Relaxed surfaces of Nb7N9 (P3121)

Miller indices refer to the conventional cell with roughly a = 9.2 Å, c = 7.5 Å. A slab's termination, or an adsorbate's site, needn't be the most stable one. Unless it was free, the lattice is the bulk crystal's, which may come from another functional.

A (02-21) slab (81 N and 63 Nb atoms), relaxed in r2SCAN with the first 53 atoms held:
144
Lattice="9.1716 0 0 -4.5858 17.0214 0 0 0 25.2159" pbc="T T F"
N -0.992 13.007 10.796
N 2.075 13.074 10.801
N 5.047 13.096 10.785
Nb 0.54 11.532 10.903
Nb 3.498 11.371 10.978
N -0.98 9.986 11.145
N 1.983 9.986 11.145
N 5.193 9.986 11.145
Nb 3.498 8.601 11.311
Nb 0.54 8.44 11.387
N 2.075 6.898 11.488
N 5.047 6.876 11.504
N -0.992 6.966 11.493
Nb 3.492 5.199 11.757
Nb 6.735 5.524 11.766
N 1.99 3.94 11.851
N 5.116 3.856 11.852
N 8.1 3.837 11.964
N 2.009 0.86 12.229
Nb 0.658 2.542 12.206
N 5.059 0.813 12.267
N 8.18 0.942 12.314
Nb 6.536 2.308 12.255
Nb 3.525 2.425 12.262
N 0.49 14.82 12.736
N 3.648 14.796 12.7
N -2.549 14.911 12.697
Nb -0.927 16.283 12.651
Nb -4.15 16.46 12.71
Nb -1.08 13.315 12.901
Nb 1.854 13.315 12.901
Nb 5.271 13.315 12.901
Nb 5.022 10.169 13.091
N -2.549 11.719 13.105
N 0.49 11.81 13.066
N 3.648 11.834 13.102
Nb -0.927 10.346 13.15
Nb -1.061 7.183 13.539
Nb 1.95 7.3 13.547
N 3.595 8.667 13.487
N 0.473 8.795 13.535
Nb 5.244 7.066 13.596
N 6.595 8.749 13.573
N 3.514 5.772 13.838
Nb 2.149 4.084 14.035
Nb -1.094 4.409 14.044
N 6.575 5.669 13.951
N 0.53 5.753 13.95
N 3.594 2.643 14.309
N 0.461 2.732 14.298
N 6.661 2.71 14.313
Nb 5.126 1.168 14.415
Nb 8.083 1.008 14.49
N 4.954 3.291 7.373
N 2.167 3.254 7.54
Nb 0.701 4.517 7.474
Nb 3.667 4.662 7.629
N -0.743 3.289 7.65
N 2.192 0.265 7.917
N 5.051 0.167 8.016
N 8.179 0.187 7.959
Nb 0.473 1.506 7.98
Nb 3.775 1.775 7.971
N 0.513 14.184 8.235
N -2.572 14.271 8.296
Nb 2.161 15.893 8.301
Nb -1.101 15.654 8.354
N 3.494 14.161 8.51
N -2.562 11.235 8.678
N 0.458 11.202 8.763
N 3.651 11.341 8.84
Nb 1.925 12.712 8.801
Nb -1.052 12.779 8.833
Nb 5.212 12.859 8.795
N 6.639 8.212 8.998
N 0.391 5.35 9.145
N 0.433 8.187 9.18
N 3.646 8.209 9.172
Nb -1.005 9.802 9.202
Nb 5.056 9.772 9.205
Nb 2.073 6.919 9.427
N 6.647 5.103 9.54
Nb 5.22 6.687 9.493
Nb 5.006 3.641 9.645
Nb 8.138 3.57 9.647
N 3.515 5.229 9.607
Nb -1.129 6.753 9.558
N 3.627 1.987 10.023
N 0.496 2.184 10.013
Nb 5.294 0.451 10.11
Nb 8.17 0.545 10.06
Nb 1.955 0.634 10.058
N 6.633 2.102 10.055
N -1.039 16.121 10.331
N 2.041 16.04 10.411
Nb -2.446 14.464 10.508
Nb 3.534 14.771 10.528
N -4.037 16.102 10.474
N 1.975 16.662 14.626
N -3.985 16.681 14.711
N -1.006 16.656 14.652
Nb 3.495 15.3 14.795
Nb 0.533 15.132 14.861
N -0.992 13.622 15.002
N 2.087 13.614 15.036
N 5.068 13.581 14.98
Nb 3.604 11.89 15.303
Nb -2.457 12.19 15.271
N 5.11 10.473 15.372
N -1.108 10.458 15.487
N 2.048 10.54 15.502
N 5.002 7.413 15.758
N -0.904 7.511 15.767
N 2.016 7.467 15.799
Nb 0.65 9.128 15.825
Nb 3.688 5.826 15.868
Nb 6.475 8.904 15.895
Nb 0.279 5.964 15.965
Nb 3.561 9.036 15.989
Nb 0.644 2.884 16.243
Nb 3.493 2.911 16.234
Nb 6.556 2.998 16.264
N -0.96 4.339 16.336
N 2.018 4.542 16.327
N 4.99 4.389 16.424
N 5.052 1.5 16.584
N 8.259 1.508 16.57
Nb -4.07 16.869 16.621
Nb -1.01 16.932 16.581
N 2.043 1.425 16.835
Nb 5.144 13.756 16.999
Nb -1.014 13.933 16.963
Nb 1.964 14.094 17.006
N 3.67 15.38 16.97
N 0.453 15.511 17.021
N -2.538 15.429 17.135
N 3.531 12.579 17.39
Nb -1.189 10.855 17.461
Nb 2.094 11.045 17.489
N -2.49 12.478 17.505
N 0.554 12.654 17.604
N -2.425 9.443 17.665
N 3.34 9.575 17.737
N 0.463 9.725 17.675

A (11-21) slab (81 N and 63 Nb atoms), relaxed in r2SCAN with the first 60 atoms held:
144
Lattice="11.865 0 0 1.2306 11.801 0 0 0 27.1533" pbc="T T F"
Nb 10.303 10.353 11.234
Nb 10.974 5.342 11.306
Nb 2.14 6.54 11.323
N 12.363 9.971 11.834
N 4.832 0.686 11.929
N 7.539 1.955 11.909
N 10.398 3.371 11.905
N 1.135 4.691 11.889
N 4.038 5.951 11.86
N 6.784 7.256 11.901
N 9.521 8.58 11.931
N 3.161 11.159 11.887
Nb 5.143 10.574 12.314
Nb 8.794 6.665 12.51
Nb 2.369 9.09 12.505
Nb 5.95 5.361 12.589
Nb 8.043 11.795 12.612
Nb 9.52 1.624 12.696
Nb 0.601 2.744 12.695
N 11.512 0.852 13.099
N 2.442 2.2 13.106
N 5.166 3.41 13.158
N 7.93 4.834 13.166
N 1.557 7.457 13.231
N 7.111 10.002 13.188
N 10.02 11.378 13.19
N 10.764 6.106 13.252
N 4.367 8.774 13.254
Nb 3.596 6.783 13.691
Nb 4.15 1.537 13.809
Nb 7.255 2.995 13.803
Nb 9.774 4.196 13.822
Nb 1.01 5.664 13.811
Nb 6.526 8.042 13.763
Nb 9.133 9.49 13.816
Nb 1.59 0.364 13.957
Nb 11.859 10.687 13.999
N 6.291 0.976 14.439
N 2.004 10.15 14.431
N 4.807 11.406 14.432
N 9.17 2.21 14.536
N 11.937 3.682 14.509
N 5.598 6.29 14.528
N 8.376 7.548 14.461
N 11.104 8.864 14.512
N 2.84 4.94 14.575
Nb 4.86 4.379 14.997
Nb 10.267 7.091 15.069
Nb 1.983 2.856 15.151
Nb 3.884 9.645 15.223
Nb 6.915 10.843 15.239
N 1.201 1.082 15.847
N 4.043 2.473 15.75
N 6.706 3.662 15.803
N 9.608 4.99 15.845
N 12.314 6.259 15.825
N 3.309 7.674 15.821
N 5.91 8.994 15.805
N 8.814 10.254 15.777
N 11.56 11.559 15.817
Nb 9.386 1.79 7.434
Nb 6.238 0.659 7.58
N 8.231 0.235 7.781
N 11.203 1.534 7.857
N 6.777 10.717 7.99
N 2.131 2.851 8.077
N 10.395 6.589 8.06
N 1.329 8.056 8.101
N 4.08 9.333 8.127
Nb 12.27 6.455 8.632
Nb 1.066 1.079 8.74
Nb 3.898 2.113 8.67
N 8.812 3.116 8.776
Nb 3.21 7.723 8.79
Nb 5.956 9.013 8.813
Nb 9.653 4.986 8.915
Nb 8.789 10.239 8.852
N 5.209 6.964 9.06
N 3.134 0.451 9.194
N 2.376 5.708 9.184
N 7.947 8.279 9.157
N 10.718 9.685 9.166
N 1.643 10.928 9.201
N 6.001 1.804 9.254
N 11.556 4.396 9.294
Nb 8.082 1.281 9.804
Nb 10.712 2.391 9.786
Nb 1.673 3.763 9.762
Nb 12.55 9.311 9.752
Nb 3.716 10.482 9.893
Nb 6.283 11.663 9.949
Nb 9.787 7.867 9.967
Nb 4.343 5.301 10.078
Nb 6.953 6.54 10.13
N 3.712 3.296 10.302
N 8.975 5.861 10.532
N 11.91 7.117 10.456
N 2.756 8.489 10.539
N 0.873 1.998 10.605
N 6.325 4.61 10.553
N 5.635 9.68 10.584
N 8.371 11.164 10.613
N 9.902 0.607 10.675
Nb 0.039 0.099 11.108
Nb 5.614 2.786 11.091
Nb 8.734 3.103 16.294
Nb 6.059 1.611 16.495
Nb 10.845 9.64 16.508
Nb 1.634 10.837 16.497
Nb 11.512 4.306 16.593
Nb 2.422 5.771 16.62
Nb 5.319 7.06 16.609
N 4.429 5.138 17.037
N 7.978 1.221 17.144
N 9.855 7.808 17.144
N 10.651 2.511 17.19
N 1.663 3.882 17.154
N 12.785 9.046 17.216
N 3.682 10.538 17.219
N 6.388 11.772 17.197
N 7.115 6.362 17.295
Nb 0.788 1.966 17.507
Nb 8.427 11.109 17.503
Nb 9.916 0.512 17.555
Nb 3.6 3.053 17.606
Nb 12.051 7.178 17.581
Nb 5.779 9.928 17.64
Nb 2.944 8.4 17.706
Nb 9.117 5.815 17.976
Nb 6.387 4.458 18.117
N 5.425 2.719 18.204
N 11.092 5.432 18.18
N 8.297 4.082 18.273
N 2.029 6.707 18.334
N 0.018 0.102 18.383
N 4.856 8.066 18.445
N 10.328 10.569 18.427
N 7.522 9.383 18.527
N 2.635 1.595 18.599
Nb 9.32 8.74 18.789
Nb 3.172 11.614 18.757
Nb 6.646 7.176 19.087
N 8.73 7.002 19.566
N 6.043 5.51 19.669

A (12-31) slab (108 N and 84 Nb atoms), relaxed in r2SCAN with the first 78 atoms held:
192
Lattice="11.865 0 0 -6.0059 16.5736 0 0 0 26.8942" pbc="T T F"
Nb 4.324 9.261 11.225
N 4.797 0.277 11.357
N -1.184 5.897 11.445
Nb -1.758 14.742 11.381
N 4.675 11.396 11.469
Nb 4.897 13.613 11.505
Nb 5.138 2.562 11.632
Nb -0.701 8.042 11.626
Nb -0.084 1.169 11.721
N 5.527 4.583 11.694
N -0.491 10.131 11.712
N 5.426 15.634 11.799
Nb 5.915 6.662 11.938
Nb 0.815 5.292 11.988
N 6.235 8.765 12.02
Nb 0.006 12.169 12.05
N 0.332 14.268 11.984
N 0.438 3.217 12.053
Nb 6.678 10.767 12.209
Nb 0.638 16.323 12.299
N 7.082 1.91 12.373
N 1.179 7.458 12.361
N 6.964 13.071 12.356
Nb 1.479 9.612 12.483
Nb -4.276 15.153 12.509
N 1.896 0.75 12.599
N 7.937 6.235 12.627
N 1.897 11.744 12.681
Nb 2.578 2.805 12.789
Nb 8.133 8.449 12.752
N 2.686 4.946 13.04
Nb 3.189 7.226 13.009
N -3.149 10.551 12.996
N 2.658 16.107 12.967
Nb 9.073 1.781 13.234
N 9.423 3.712 13.188
N 3.489 9.229 13.24
N -2.432 14.74 13.326
Nb 3.748 11.246 13.375
Nb -1.959 5.596 13.453
N -1.623 7.87 13.547
N 4.287 2.357 13.645
Nb 4.746 4.504 13.597
N 4.363 13.487 13.608
N 11.055 1.145 13.805
N 5.029 6.686 13.927
N -0.831 12.222 13.908
Nb 4.487 15.621 13.9
Nb -0.452 14.367 14.014
N 0.022 5.384 14.146
Nb -0.527 3.275 14.169
N 5.906 11.004 14.233
Nb 6.127 2.146 14.294
N -0.1 16.503 14.258
Nb 0.363 7.668 14.42
Nb 6.389 13.149 14.414
Nb 7.005 6.276 14.51
N 0.752 9.69 14.482
N -5.266 15.238 14.501
N 6.657 4.167 14.588
Nb 1.14 11.768 14.726
Nb 1.236 0.702 14.838
N 1.562 2.801 14.772
N 7.527 8.324 14.842
Nb 7.905 10.398 14.777
N 1.46 13.871 14.809
Nb 1.902 15.873 14.997
N 8.195 1.604 15.144
Nb 1.869 4.856 15.087
N -3.596 12.565 15.149
N 2.306 7.017 15.161
Nb 8.819 3.686 15.298
Nb -3.296 14.719 15.271
N 8.986 5.857 15.387
N 3.162 11.342 15.416
N 3.127 0.277 15.469
Nb 3.358 13.556 15.541
Nb -2.197 7.912 15.577
N 0.641 6.051 7.516
N 1.308 10.079 7.513
Nb 1.032 8.02 7.799
Nb 1.857 11.985 8.015
N 2.084 14.002 8.002
N 2.242 3.45 8.1
N 2.917 7.535 8.23
N 8.897 2.194 8.323
Nb 2.363 5.422 8.386
N 9.505 6.392 8.53
N 3.696 11.663 8.48
Nb 9.405 4.271 8.573
N 3.767 0.83 8.702
N 4.544 4.98 8.727
Nb 3.118 9.59 8.701
N 4.377 16.021 8.838
Nb 3.85 2.777 8.918
Nb 4.012 14.114 8.871
Nb -1.936 8.359 9.014
N -1.572 10.494 9.002
N -0.72 3.694 9.139
Nb 10.695 1.341 9.174
N 5.179 9.162 9.221
Nb -1.186 12.607 9.247
Nb 4.728 7.165 9.315
N -0.81 14.64 9.269
Nb 5.414 0.094 9.449
Nb -0.343 5.825 9.356
N 5.943 2.399 9.496
N 0.068 7.959 9.585
Nb 0.503 10.072 9.621
Nb 5.47 11.189 9.594
N 5.84 13.318 9.573
N 0.844 1.192 9.792
Nb 6.136 4.54 9.849
N 0.76 12.219 9.785
Nb 1.38 14.321 9.839
N 6.676 6.599 9.886
Nb 8.013 2.021 9.997
Nb 1.059 3.378 9.969
N 8.192 4.15 10.12
N 1.442 16.454 10.14
N 1.696 5.441 10.158
N 7.417 11.002 10.187
N -3.744 15.133 10.36
Nb -4.182 13.201 10.49
Nb 2.597 0.488 10.566
Nb 8.623 6.192 10.558
N 2.359 9.646 10.552
N 3.15 2.758 10.758
N -2.8 8.394 10.797
N 3.082 13.883 10.755
Nb 3.523 16.034 10.818
Nb -2.645 10.542 11.035
N -2.048 12.604 11.009
N 9.784 1.649 11.074
N 3.95 7.119 11.109
N 3.931 4.655 15.744
N -2.043 10.067 15.82
N 3.909 15.654 15.833
Nb -1.547 12.32 15.86
Nb 4.28 6.851 16.004
N -1.168 3.227 16.08
N 4.686 8.817 16.096
N -1.275 14.323 16.068
Nb 5.151 10.736 16.213
Nb -1.029 16.306 16.214
Nb 0.062 9.632 16.316
N 5.469 12.947 16.355
N 5.579 2.075 16.481
N -0.483 7.524 16.476
N 0.434 0.811 16.693
Nb 5.85 4.297 16.715
N 6.364 6.273 16.676
N 0.26 11.761 16.7
Nb 0.864 2.894 16.865
N 7.072 10.462 16.939
Nb 7.721 1.634 17.033
Nb 1.431 7.312 17.035
N 1.159 16.19 16.987
N 1.09 5.049 17.073
Nb 6.557 8.323 17.158
Nb 2.217 11.402 17.224
Nb 8.473 5.959 17.342
Nb -4.309 12.725 17.321
N 7.81 3.77 17.364
N -4.056 14.752 17.366
N 1.796 9.327 17.483
Nb 2.349 0.173 17.551
Nb -3.027 10.013 17.585
N 2.787 13.455 17.644
Nb 3.072 15.543 17.556
N 2.701 2.496 17.655
Nb 3.268 4.829 17.745
N 8.644 7.942 17.655
Nb 9.829 3.227 17.829
N -2.6 11.942 17.843
N 3.379 6.766 17.966
Nb 3.851 8.826 18.026
N 4.309 0.138 18.147
N 9.393 1.132 18.106
Nb 4.483 2.093 18.119
N 4.143 10.966 18.174
Nb 4.756 12.828 18.222
N -1.849 5.295 18.43
Nb 11.485 0.866 18.488
N 4.968 4.011 18.518
N 4.952 15.189 18.586
Nb 0.008 4.862 18.694
N 5.611 8.46 18.739
N -0.116 2.892 18.865
Nb -5.112 14.844 19.077
N 6.461 12.856 19.191
N 1.244 0.202 19.426

A (12-31) slab (108 N and 84 Nb atoms), relaxed in r2SCAN with the first 78 atoms held:
192
Lattice="11.865 0 0 -6.0059 16.5736 0 0 0 26.8942" pbc="T T F"
Nb 4.324 9.261 11.225
N 4.797 0.277 11.357
N -1.184 5.897 11.445
Nb -1.758 14.742 11.381
N 4.675 11.396 11.469
Nb 4.897 13.613 11.505
Nb 5.138 2.562 11.632
Nb -0.701 8.042 11.626
Nb -0.084 1.169 11.721
N 5.527 4.583 11.694
N -0.491 10.131 11.712
N 5.426 15.634 11.799
Nb 5.915 6.662 11.938
Nb 0.815 5.292 11.988
N 6.235 8.765 12.02
Nb 0.006 12.169 12.05
N 0.332 14.268 11.984
N 0.438 3.217 12.053
Nb 6.678 10.767 12.209
Nb 0.638 16.323 12.299
N 7.082 1.91 12.373
N 1.179 7.458 12.361
N 6.964 13.071 12.356
Nb 1.479 9.612 12.483
Nb -4.276 15.153 12.509
N 1.896 0.75 12.599
N 7.937 6.235 12.627
N 1.897 11.744 12.681
Nb 2.578 2.805 12.789
Nb 8.133 8.449 12.752
N 2.686 4.946 13.04
Nb 3.189 7.226 13.009
N -3.149 10.551 12.996
N 2.658 16.107 12.967
Nb 9.073 1.781 13.234
N 9.423 3.712 13.188
N 3.489 9.229 13.24
N -2.432 14.74 13.326
Nb 3.748 11.246 13.375
Nb -1.959 5.596 13.453
N -1.623 7.87 13.547
N 4.287 2.357 13.645
Nb 4.746 4.504 13.597
N 4.363 13.487 13.608
N 11.055 1.145 13.805
N 5.029 6.686 13.927
N -0.831 12.222 13.908
Nb 4.487 15.621 13.9
Nb -0.452 14.367 14.014
N 0.022 5.384 14.146
Nb -0.527 3.275 14.169
N 5.906 11.004 14.233
Nb 6.127 2.146 14.294
N -0.1 16.503 14.258
Nb 0.363 7.668 14.42
Nb 6.389 13.149 14.414
Nb 7.005 6.276 14.51
N 0.752 9.69 14.482
N -5.266 15.238 14.501
N 6.657 4.167 14.588
Nb 1.14 11.768 14.726
Nb 1.236 0.702 14.838
N 1.562 2.801 14.772
N 7.527 8.324 14.842
Nb 7.905 10.398 14.777
N 1.46 13.871 14.809
Nb 1.902 15.873 14.997
N 8.195 1.604 15.144
Nb 1.869 4.856 15.087
N -3.596 12.565 15.149
N 2.306 7.017 15.161
Nb 8.819 3.686 15.298
Nb -3.296 14.719 15.271
N 8.986 5.857 15.387
N 3.162 11.342 15.416
N 3.127 0.277 15.469
Nb 3.358 13.556 15.541
Nb -2.197 7.912 15.577
N 0.642 6.057 7.512
N 1.311 10.084 7.516
Nb 1.027 8.025 7.801
Nb 1.863 11.995 8.013
N 2.085 14.007 7.996
N 2.241 3.452 8.096
N 2.914 7.537 8.235
N 8.903 2.199 8.322
Nb 2.356 5.425 8.384
N 9.507 6.395 8.508
N 3.698 11.665 8.479
Nb 9.405 4.275 8.57
N 3.772 0.837 8.704
N 4.544 4.982 8.729
Nb 3.117 9.591 8.703
N 4.377 16.025 8.836
Nb 3.849 2.783 8.916
Nb 4.013 14.119 8.869
Nb -1.94 8.351 8.997
N -1.582 10.518 8.988
N -0.719 3.7 9.139
Nb 10.697 1.343 9.173
N 5.18 9.163 9.218
Nb -1.182 12.574 9.235
Nb 4.726 7.167 9.314
N -0.805 14.66 9.284
Nb -0.348 5.833 9.356
Nb 5.422 0.102 9.453
N 5.947 2.402 9.499
N 0.059 7.959 9.594
Nb 0.489 10.072 9.616
Nb 5.464 11.188 9.591
N 5.839 13.322 9.564
N 0.846 1.194 9.791
Nb 6.135 4.542 9.848
N 0.774 12.219 9.78
Nb 1.371 14.32 9.833
N 6.68 6.596 9.884
Nb 8.022 2.028 10
Nb 1.06 3.379 9.967
N 8.197 4.151 10.128
N 1.446 16.46 10.14
N 1.691 5.442 10.158
N 7.417 11.012 10.189
N -3.744 15.138 10.357
Nb 8.636 6.188 10.544
N 2.355 9.645 10.548
Nb -4.197 13.212 10.481
Nb 2.598 0.492 10.565
N 3.148 2.763 10.757
N -2.782 8.399 10.792
N 3.081 13.887 10.751
Nb 3.524 16.036 10.816
Nb -2.647 10.538 11.04
N -2.04 12.612 10.988
N 9.785 1.649 11.074
N 3.95 7.12 11.108
N 3.949 4.657 15.77
N -2.038 10.07 15.828
N 3.908 15.653 15.831
Nb -1.527 12.317 15.853
Nb 4.316 6.857 16.016
N -1.163 3.228 16.079
N 4.698 8.799 16.07
N -1.271 14.322 16.068
Nb 5.137 10.729 16.239
Nb -1.028 16.301 16.236
Nb 0.068 9.636 16.316
N 5.484 12.944 16.355
N 5.575 2.066 16.496
N -0.478 7.535 16.478
N 0.392 0.814 16.68
N 6.361 6.274 16.674
N 0.268 11.769 16.705
Nb 5.916 4.261 16.796
Nb 0.917 2.927 16.855
N 7.079 10.469 16.944
Nb 7.717 1.617 17.031
Nb 1.449 7.291 17.019
N 1.159 16.178 16.983
N 0.984 5.098 17.051
Nb 6.57 8.334 17.147
Nb 2.224 11.393 17.228
Nb 8.471 5.979 17.345
Nb -4.281 12.737 17.322
N -4.055 14.785 17.344
N 7.827 3.764 17.365
Nb 2.355 0.253 17.53
N 1.808 9.311 17.482
Nb 3.15 4.624 17.649
Nb -3.024 10.013 17.588
Nb 3.081 15.553 17.556
N 2.723 2.469 17.683
N 8.655 7.952 17.662
N 2.805 13.459 17.652
Nb 9.828 3.221 17.818
N 3.388 6.7 17.854
N -2.599 11.952 17.85
Nb 3.865 8.827 18.016
N 9.388 1.128 18.102
N 4.348 0.109 18.169
Nb 4.509 2.065 18.157
N 4.145 10.96 18.202
Nb 4.762 12.824 18.222
Nb 11.494 0.86 18.463
N 5.048 4.031 18.484
N -1.897 5.284 18.471
N 4.966 15.216 18.578
Nb -0.028 4.877 18.691
N 5.617 8.447 18.729
N -0.107 2.9 18.829
Nb -5.089 14.878 19.052
N 6.469 12.88 19.172
N 1.273 0.213 19.431

A (01-11) slab (54 N and 42 Nb atoms), relaxed in r2SCAN with the first 36 atoms held:
96
Lattice="9.1716 0 0 -4.5858 10.943 0 0 0 25.6994" pbc="T T F"
N -0.992 10.739 11.081
N -4.125 10.827 11.099
N 2.075 10.802 11.107
Nb 2.149 1.249 11.285
Nb 8.078 1.554 11.397
N 3.514 2.911 11.639
N 6.575 2.777 11.713
N 0.53 2.857 11.739
Nb 5.244 4.214 11.826
Nb -1.061 4.343 11.809
Nb 1.95 4.452 11.854
N 3.595 5.765 12.236
N 6.595 5.815 12.343
N 0.473 5.871 12.322
Nb 5.022 7.315 12.343
Nb -0.927 7.464 12.456
N 0.49 8.877 12.846
N -2.549 8.779 12.854
N 3.648 8.888 12.888
Nb -3.9 10.355 13.173
Nb -1.08 10.355 13.173
Nb 1.854 10.355 13.173
N 5.076 0.891 13.5
N 8.234 0.88 13.458
N 2.037 0.989 13.492
Nb 3.659 2.304 13.89
Nb 0.436 2.453 14.002
N 5.059 3.897 14.023
N 2.009 3.953 14.002
N -0.991 4.003 14.11
Nb 6.536 5.316 14.492
Nb 3.525 5.425 14.536
Nb 0.658 5.554 14.52
N 5.116 6.911 14.607
N 1.99 6.991 14.633
N -1.071 6.857 14.707
N 6.693 3.974 7.363
N 3.434 4.051 7.459
Nb 5.086 5.056 7.869
Nb 2.168 5.544 7.921
N 0.431 6.649 7.89
N -2.57 6.771 7.943
Nb -1.248 5.365 7.964
N 3.692 6.766 8.007
Nb -1.01 8.26 8.543
N -2.565 9.753 8.477
Nb 5.079 8.255 8.554
N 0.472 9.68 8.575
N 3.623 9.794 8.682
Nb 6.523 0.11 9.088
Nb 3.535 0.199 9.143
Nb 0.561 0.313 9.15
N 5.087 1.685 9.081
N 1.988 1.759 9.097
N 8.096 1.631 9.242
Nb 3.5 2.995 9.421
Nb 6.727 3.216 9.501
N 5.021 4.681 9.775
N -1.032 4.792 9.809
N 2.064 4.786 9.778
Nb 0.523 6.283 10.174
Nb 3.474 6.431 10.201
N -1.008 7.808 10.447
N 5.175 7.761 10.41
N 1.969 7.786 10.464
Nb 0.538 9.298 10.729
Nb 3.49 9.126 10.751
Nb 3.502 8.194 14.937
Nb -2.466 8.507 15.03
N -4.133 9.865 15.225
N 2.076 9.908 15.239
N -0.983 10.006 15.248
Nb 5.328 0.642 15.615
Nb 8.063 0.645 15.575
N 3.718 2.095 15.916
N 0.585 1.975 16.032
N 6.643 2.138 15.995
Nb -1.022 3.486 16.101
N 6.687 5.023 16.502
Nb 4.933 3.807 16.558
N 0.37 5.149 16.55
N 3.539 5.115 16.644
Nb 2.099 6.466 16.694
Nb -1.075 6.73 16.737
N 3.474 8.088 17.064
Nb -1.053 9.534 17.134
N -2.575 7.966 17.208
Nb 5.124 9.377 17.166
Nb 1.948 9.592 17.217
N 0.482 8.03 17.308
N 5.057 0.029 17.682
N 3.539 10.852 17.681
Nb 0.541 1.115 17.764
Nb 3.711 1.48 17.796
N -2.493 10.899 17.973
N 4.625 3.025 18.296

A (01-11) slab (54 N and 42 Nb atoms), relaxed in r2SCAN with the first 36 atoms held:
96
Lattice="9.1716 0 0 -4.5858 10.943 0 0 0 25.6994" pbc="T T F"
N -0.992 10.739 11.081
N -4.125 10.827 11.099
N 2.075 10.802 11.107
Nb 2.149 1.249 11.285
Nb 8.078 1.554 11.397
N 3.514 2.911 11.639
N 6.575 2.777 11.713
N 0.53 2.857 11.739
Nb 5.244 4.214 11.826
Nb -1.061 4.343 11.809
Nb 1.95 4.452 11.854
N 3.595 5.765 12.236
N 6.595 5.815 12.343
N 0.473 5.871 12.322
Nb 5.022 7.315 12.343
Nb -0.927 7.464 12.456
N 0.49 8.877 12.846
N -2.549 8.779 12.854
N 3.648 8.888 12.888
Nb -3.9 10.355 13.173
Nb -1.08 10.355 13.173
Nb 1.854 10.355 13.173
N 5.076 0.891 13.5
N 8.234 0.88 13.458
N 2.037 0.989 13.492
Nb 3.659 2.304 13.89
Nb 0.436 2.453 14.002
N 5.059 3.897 14.023
N 2.009 3.953 14.002
N -0.991 4.003 14.11
Nb 6.536 5.316 14.492
Nb 3.525 5.425 14.536
Nb 0.658 5.554 14.52
N 5.116 6.911 14.607
N 1.99 6.991 14.633
N -1.071 6.857 14.707
N 6.676 3.938 7.368
N 3.461 4.03 7.503
Nb 5.124 5.094 7.891
Nb -1.215 5.296 7.949
Nb 2.144 5.52 7.927
N -2.557 6.764 7.923
N 0.46 6.738 7.977
N 3.672 6.774 8.017
Nb -0.997 8.179 8.533
Nb 5.097 8.245 8.54
N -2.584 9.76 8.482
N 0.452 9.679 8.583
N 3.632 9.783 8.687
Nb 6.522 0.096 9.087
Nb 3.529 0.205 9.142
N 5.096 1.67 9.082
N 1.984 1.766 9.103
Nb 0.581 0.319 9.151
N 8.088 1.624 9.255
Nb 3.519 2.992 9.388
Nb 6.715 3.211 9.497
N 5.024 4.693 9.787
N -1.014 4.772 9.803
N 2.06 4.785 9.784
Nb 0.53 6.284 10.171
Nb 3.468 6.434 10.201
N -1.007 7.796 10.449
N 5.173 7.761 10.402
N 1.972 7.789 10.476
Nb 3.49 9.129 10.75
Nb 0.535 9.299 10.73
Nb 3.502 8.195 14.932
Nb -2.465 8.504 15.036
N -4.132 9.864 15.229
N 2.077 9.909 15.242
N -0.983 10.006 15.249
Nb 5.326 0.641 15.619
Nb 8.065 0.645 15.576
N 3.721 2.099 15.918
N 0.585 1.977 16.032
N 6.645 2.135 16.001
Nb -1.022 3.488 16.101
N 6.686 5.022 16.496
Nb 4.932 3.805 16.563
N 0.371 5.147 16.555
N 3.539 5.112 16.646
Nb 2.098 6.462 16.694
Nb -1.072 6.73 16.739
N 3.475 8.088 17.062
Nb -1.055 9.533 17.136
N -2.576 7.962 17.213
Nb 5.126 9.373 17.169
Nb 1.949 9.593 17.218
N 0.483 8.03 17.305
N 5.056 0.028 17.686
N 3.543 10.853 17.682
Nb 0.537 1.124 17.766
Nb 3.71 1.477 17.797
N -2.5 10.9 17.964
N 4.622 3.023 18.3
